Relaxed structures: P21/m ZrSe3(001) on P42/mnm TiO2(100)

2 cells of ZrSe3(001) on 3 of TiO2(100), with [100] along [01-1]; the film is strained by +4.4% and −4.4% in the plane and +0.5% along its normal. The learned potential PET-MAD placed the film on the substrate, for up to three pairs of terminations. DFT then relaxed up to 6 Å on each side of the interface, with the rest of the substrate held and the rest of the film rigid, and the same atoms of each slab alone.

The interface (48 O, 36 Se, 24 Ti and 12 Zr atoms), relaxed in r2SCAN+rVV10:
120
Lattice="2.9574 4.5875 0 -5.9148 4.5875 0 0 0 60.48" pbc="T T F"
O -0.002 1.715 7.2
O -2.959 6.302 7.2
O -0.002 6.302 7.2
Ti -1.482 2.211 8.175
Ti -4.44 6.798 8.175
Ti -1.482 6.798 8.175
O -2.955 3.413 8.957
O 0.003 3.413 8.957
O -2.955 8 8.957
O -4.435 5.592 9.543
O -1.478 5.592 9.543
O 1.48 5.592 9.543
Ti -2.967 4.555 10.417
Ti -0.01 4.555 10.417
Ti -2.967 9.142 10.417
O -4.437 3.74 11.312
O -1.479 3.74 11.312
O 1.478 3.74 11.312
O 0 1.45 11.826
O -2.957 6.037 11.826
O 0.001 6.037 11.826
Ti -1.479 2.294 12.73
Ti 1.479 2.294 12.73
Ti -1.479 6.881 12.73
O -2.957 3.192 13.628
O 0 3.192 13.628
O -2.957 7.779 13.628
O -4.436 5.485 14.126
O -1.479 5.485 14.126
O 1.479 5.485 14.126
Ti 0 0 15.024
Ti -2.957 4.587 15.024
Ti 0 4.588 15.024
O -4.436 3.689 15.922
O -1.479 3.689 15.922
O 1.479 3.689 15.922
O 0 1.396 16.42
O -2.957 5.983 16.42
O 0 5.983 16.42
Ti -1.479 2.294 17.318
Ti 1.479 2.294 17.318
Ti -1.479 6.881 17.318
O -2.957 3.192 18.216
O 0 3.192 18.216
O -2.957 7.779 18.216
O -4.436 5.485 18.714
O -1.479 5.485 18.714
O 1.479 5.485 18.714
Ti 0 0 19.612
Ti -2.957 4.587 19.612
Ti 0 4.588 19.612
O -4.437 3.728 20.508
O -1.478 3.729 20.508
O 1.48 3.729 20.509
O 0.002 1.433 21.033
O -2.957 6.018 21.034
O 0.002 6.017 21.033
Ti -1.474 2.264 21.926
Ti -1.475 6.849 21.923
Ti -4.434 6.855 21.927
O -2.957 3.304 22.772
O 0.004 3.307 22.781
O -2.957 7.889 22.782
O -4.438 5.696 23.382
O -1.476 5.701 23.386
O 1.483 5.697 23.379
Ti -2.958 4.501 24.154
Ti 0.004 4.508 24.167
Ti -2.952 9.089 24.164
O -4.43 3.972 25.121
O -1.48 3.961 25.102
O 1.484 3.987 25.131
Se -0.071 5.55 27.893
Se -4.394 6.128 27.916
Se -1.51 3.703 28.146
Se -2.932 7.961 28.097
Zr -2.221 5.841 29.649
Zr 0.745 3.551 29.659
Se -0.736 1.256 30.617
Se -3.697 3.549 30.627
Se -0.736 4.709 31.648
Se -3.7 6.979 31.648
Zr -2.214 2.403 32.61
Zr -5.172 4.697 32.61
Se 1.563 4.842 34.235
Se -1.394 7.136 34.235
Se -0.099 2.221 34.289
Se -3.057 4.515 34.289
Se -2.37 2.154 37.541
Se -5.327 4.448 37.541
Se -0.7 4.775 37.485
Se -3.658 7.069 37.485
Zr 1.406 4.595 39.168
Zr -1.551 6.889 39.168
Se -0.063 2.301 40.133
Se -3.021 4.595 40.133
Se -0.07 5.74 41.155
Se -3.028 8.034 41.155
Zr -1.541 3.448 42.123
Zr -4.498 5.741 42.123
Se -0.721 1.3 43.747
Se -3.678 3.594 43.747
Se 0.574 3.266 43.802
Se -2.383 5.559 43.802
Se -0.027 5.82 46.998
Se -2.984 8.114 46.998
Se -1.696 3.199 47.054
Se -4.653 5.493 47.054
Zr -0.878 1.053 48.681
Zr -3.835 3.346 48.681
Se 0.609 3.349 49.662
Se -2.348 5.642 49.662
Se -2.354 2.198 50.658
Se -5.311 4.492 50.658
Zr -0.868 4.497 51.651
Zr -3.825 6.791 51.651
Se -0.106 2.408 53.277
Se 1.315 4.273 53.307
Se -3.063 4.702 53.277
Se -1.643 6.567 53.307

The strained slab of P21/m ZrSe3(001) alone (36 Se and 12 Zr atoms), relaxed in r2SCAN+rVV10:
48
Lattice="2.9574 4.5875 0 -5.9148 4.5875 0 0 0 38.4" pbc="T T F"
Se -1.46 3.768 6.56
Se 0.016 5.599 6.573
Se -4.418 6.061 6.561
Se -2.942 7.893 6.572
Zr 0.753 3.532 8.209
Zr -2.204 5.826 8.209
Se -0.724 1.239 9.178
Se -3.681 3.533 9.178
Se -0.726 4.679 10.201
Se -3.684 6.973 10.202
Zr -2.201 2.385 11.166
Zr -5.159 4.679 11.166
Se -0.087 2.203 12.845
Se -3.044 4.497 12.845
Se 1.576 4.825 12.791
Se -1.381 7.119 12.791
Se -0.688 4.757 16.041
Se -3.645 7.051 16.041
Se -2.357 2.136 16.097
Se -5.314 4.43 16.097
Zr 1.419 4.578 17.724
Zr -1.538 6.871 17.724
Se -0.051 2.284 18.689
Se -3.008 4.577 18.689
Se -0.058 5.723 19.712
Se -3.015 8.016 19.712
Zr -1.528 3.43 20.679
Zr -4.485 5.724 20.679
Se -0.708 1.282 22.304
Se -3.665 3.576 22.304
Se 0.587 3.248 22.358
Se -2.371 5.542 22.358
Se -1.683 3.181 25.61
Se -4.641 5.475 25.61
Se -0.014 5.802 25.554
Se -2.971 8.096 25.554
Zr -0.865 1.035 27.237
Zr -3.822 3.329 27.237
Se 0.622 3.331 28.218
Se -2.336 5.625 28.218
Se -2.341 2.18 29.214
Se -5.298 4.474 29.214
Zr -0.855 4.48 30.207
Zr -3.812 6.773 30.207
Se -0.093 2.39 31.834
Se -3.051 4.684 31.834
Se 1.328 4.255 31.863
Se -1.63 6.549 31.863
